Trigonal Ca4NiSe6 from first principles

Ca4NiSe6 was built from Ca4NiO6 (R-3c; itself a constructed crystal) by replacing O by Se.

Structure relaxed by r2SCAN in the program VASP. Also run on that structure: the hybrid HSE06 (VASP). Relaxed separately: PBEsol (VASP) and the machine-learned potential PET-OMAD-S.

Computing times, on virtual CPUs of a shared Intel Xeon server
Method | k-points | One run
r2SCAN (VASP) | 3×3×3 | not given
r2SCAN (GPAW) | 3×3×3 | 1.8 h on 8 CPUs
PBEsol (VASP) | 3×3×3 | not given
SCAN+rVV10 (VASP) | 3×3×3 | not given
r2SCANh (VASP) | 2×2×2 | not given
HSE06 (VASP) | 2×2×2 | not given
PET-OMAD-S | n/a | under 1 s on 1 CPU
One run is the wall time to compute the 22-atom cell from scratch, at fixed geometry with those k-points, plus any analysis of its bands, orbitals and charges, which differs between methods.

The properties listed below are for a state with no moment on Ni.

Band gap (eV): r2SCAN gives 0.21, HSE06 gives 0.55, PBEsol gives 0.00
Formation energy (eV/atom): r2SCAN gives −1.595, PBEsol gives −1.411
Volume per atom (Å³): r2SCAN gives 24.29, PBEsol gives 23.16, PET-OMAD-S gives 22.99
Bulk modulus (GPa): r2SCAN gives 33, PBEsol gives 41, PET-OMAD-S gives 38
Shear modulus (GPa): r2SCAN gives 16, PBEsol gives 13, PET-OMAD-S gives 19
Debye temperature from elasticity (K): r2SCAN gives 218, PBEsol gives 201, PET-OMAD-S gives 237
Highest TO phonon at Γ (cm⁻¹): PBEsol gives 237, PET-OMAD-S gives 236

The r2SCAN gap is so narrow that the bands may be crossed or inverted. In GPAW, r2SCAN gives a Debye temperature from elasticity of 200 K.

At 0 K, PBEsol finds no imaginary vibration at the zone centre.

data_Ca4NiSe6
_symmetry_space_group_name_H-M 'R-3c'
_symmetry_Int_Tables_number 167
_cell_length_a 11.46
_cell_length_b 11.46
_cell_length_c 14.094
_cell_angle_alpha 90
_cell_angle_beta 90
_cell_angle_gamma 120
loop_
_atom_site_label
_atom_site_fract_x
_atom_site_fract_y
_atom_site_fract_z
Se1 0.1998 0.0583 0.1024
Ca1 0 0 0.25
Ca2 0 0.4236 0.25
Ni1 0 0 0

Ca has 6 Se at 2.91 to 3.04 Å; Ni has 6 Se at 2.50 Å.